Relaxed structures from a DFT study of the aqueous cleavage of the Si-Si bond of SiH(GeH3)2-SiH3 (a cluster model of SiGe) by HF; 3 further explicit waters

They can include metastable forms and fragments. Learned potentials proposed many of the starting structures.

The reactants' complex (1 F, 2 Ge, 17 H, 3 O and 2 Si atoms, singlet), relaxed in B3LYP-D4 in a continuum of water:
25
pbc="F F F"
Ge -2.247 0.613 0.488
Si -0.096 1.231 -0.361
Ge 1.352 1.72 1.479
Si -0.292 3.104 -1.755
F 2.411 -1.875 0.699
O 0.271 -2.12 1.79
O -1.089 -2.887 -0.386
O 1.297 -2.618 -1.755
H -3.015 -0.262 -0.527
H -2.113 -0.184 1.803
H -3.094 1.87 0.777
H 0.465 0.095 -1.141
H 2.829 1.791 1.035
H 0.971 3.081 2.099
H 1.225 0.646 2.579
H 1.031 3.51 -2.302
H -1.203 2.829 -2.899
H -0.847 4.245 -0.98
H -0.054 -1.275 2.143
H -0.345 -2.361 1.041
H 1.517 -1.946 1.192
H -0.312 -2.785 -0.989
H -1.75 -2.255 -0.709
H 1.81 -2.32 -0.976
H 1.278 -1.848 -2.344

The products' complex (1 F, 2 Ge, 17 H, 3 O and 2 Si atoms, singlet), relaxed in B3LYP-D4 in a continuum of water:
25
pbc="F F F"
Ge 0.485 0.756 2.069
Si -0.379 1.333 -0.088
Ge -0.166 -0.314 -1.813
Si 3.725 1.343 -0.691
F 0.609 2.574 -0.602
O -0.917 -2.902 1.281
O -2.15 -0.522 0.722
O -4.121 -0.725 -1.22
H 1.647 1.696 2.457
H 1.024 -0.689 2.079
H -0.606 0.867 3.155
H -1.702 1.996 -0.042
H 0.954 0.096 -2.794
H 0.194 -1.693 -1.229
H -1.47 -0.46 -2.624
H 5.082 0.739 -0.713
H 3.383 1.822 -2.051
H 3.713 2.477 0.263
H 2.748 0.315 -0.261
H -0.125 -2.633 1.776
H -0.57 -3.199 0.424
H -2.559 -0.211 1.544
H -3.414 -0.667 -0.536
H -3.647 -0.606 -2.057
H -1.737 -1.393 0.95
